Relaxed surfaces of AlSb2InBi2Ga2 (Pmm2)

Miller indices refer to the conventional cell with roughly a = 4.5 Å, b = 4.5 Å, c = 12.7 Å. A slab's termination, or an adsorbate's site, needn't be the most stable one. Unless it was free, the lattice is the bulk crystal's, which may come from another functional.

A (010) slab (3 Al, 6 Bi, 6 Ga, 3 In and 6 Sb atoms), relaxed in r2SCAN with the first 8 atoms held:
24
Lattice="4.4907 0 0 0 12.7664 0 0 0 25.6618" pbc="T T F"
Sb 2.245 1.494 11.711
Ga 0 6.172 11.711
Bi 2.245 7.746 11.711
Al 0 12.756 11.711
Ga 2.245 2.995 13.951
Bi 0 4.582 13.951
In 2.245 9.556 13.951
Sb 0 11.264 13.951
Bi 2.245 7.925 6.786
Sb 2.245 1.665 7.104
Ga 0 6.649 7.691
Al 0 0.417 7.857
In 2.245 9.421 9.316
Ga 2.245 2.971 9.449
Bi 0 4.583 9.48
Sb 0 11.148 9.538
Sb 2.245 1.44 16.11
Bi 2.245 7.699 16.23
Al 0 12.703 16.236
Ga 0 6.081 16.285
Ga 2.245 3.428 17.837
In 2.245 10.01 17.932
Sb 0 11.509 18.635
Bi 0 4.726 18.696

A (100) slab (3 Al, 6 Bi, 6 Ga, 3 In and 6 Sb atoms), relaxed in r2SCAN with the first 8 atoms held:
24
Lattice="4.4807 0 0 0 12.7664 0 0 0 25.6867" pbc="T T F"
Al 0 0.01 11.721
Sb 2.24 1.503 11.721
Ga 0 6.595 11.721
Bi 2.24 8.184 11.721
In 2.24 3.211 13.966
Bi 0 5.02 13.966
Ga 2.24 9.771 13.966
Sb 0 11.272 13.966
Sb 2.24 1.638 6.911
Bi 2.24 8.387 6.982
Al 0 0.454 7.777
Ga 0 7.044 7.776
In 2.24 3.123 9.357
Ga 2.24 9.705 9.413
Bi 0 4.952 9.506
Sb 0 11.222 9.529
Sb 2.24 1.481 16.22
Bi 2.24 8.088 16.152
Ga 0 6.482 16.31
Al 0 12.74 16.251
In 2.24 3.687 17.941
Ga 2.24 10.18 17.871
Sb 0 11.433 18.598
Bi 0 5.248 18.775

A (114) slab (5 Al, 10 Bi, 10 Ga, 5 In and 10 Sb atoms), relaxed in r2SCAN with the first 8 atoms held:
40
Lattice="6.3437 0 0 0.0282 17.9986 0 0 0 23.6889" pbc="T T F"
Sb 1.596 13.475 11.73
Al 3.179 11.298 11.802
In 3.186 15.804 11.809
Ga 3.165 2.442 11.944
Bi 1.582 4.687 11.94
Ga 3.172 6.931 11.934
Sb 1.589 9.113 11.867
Bi 1.575 0.207 11.959
Sb 1.53 17.915 6.989
Bi 1.221 4.799 7.081
Bi 1.374 9.181 7.175
Sb 1.485 13.535 7.239
In 2.656 2.372 7.765
Ga 2.699 6.927 7.949
Al 2.762 15.762 7.936
Ga 2.773 11.359 8.006
In 0.066 0.09 9.449
Al 0.051 13.505 9.512
Sb 4.867 15.722 9.518
Ga 0.091 4.702 9.601
Ga 0.075 9.143 9.621
Bi 4.779 2.488 9.699
Bi 4.784 6.912 9.702
Sb 4.826 11.317 9.662
Sb 4.793 11.245 13.967
Sb 4.783 6.909 14.084
Al 0.042 9.081 14.106
Bi 4.807 2.434 14.157
Ga 6.344 4.719 14.222
In 0.159 13.514 14.198
Bi 4.862 15.919 14.183
Ga 0.068 0.185 14.278
Al 2.679 6.866 15.695
Ga 2.678 2.456 15.836
In 2.746 11.293 15.879
Ga 2.776 15.938 15.909
Sb 1.408 4.686 16.504
Sb 1.281 8.966 16.487
Bi 1.4 0.196 16.698
Bi 1.478 13.702 16.818

A (001) slab (2 Al, 4 Bi, 4 Ga, 2 In and 4 Sb atoms), relaxed in r2SCAN with the first 6 atoms held:
16
Lattice="6.3437 0 0 0.0141 6.3437 0 0 0 27.2264" pbc="T T F"
Bi 4.761 1.586 12.204
Bi 1.596 4.758 12.204
Ga 3.172 0 13.79
Ga 0.007 3.172 13.79
Sb 1.589 1.586 15.291
Sb 4.768 4.758 15.291
In 0.007 3.172 8.644
Bi 1.95 1.225 8.928
Bi 4.408 5.119 8.928
Ga 0 0 10.581
Ga 3.179 3.172 10.581
Al 0 0 16.823
Al 3.179 3.172 16.823
Sb 5.067 1.891 18.402
Sb 1.291 4.453 18.402
In 3.172 0 18.591
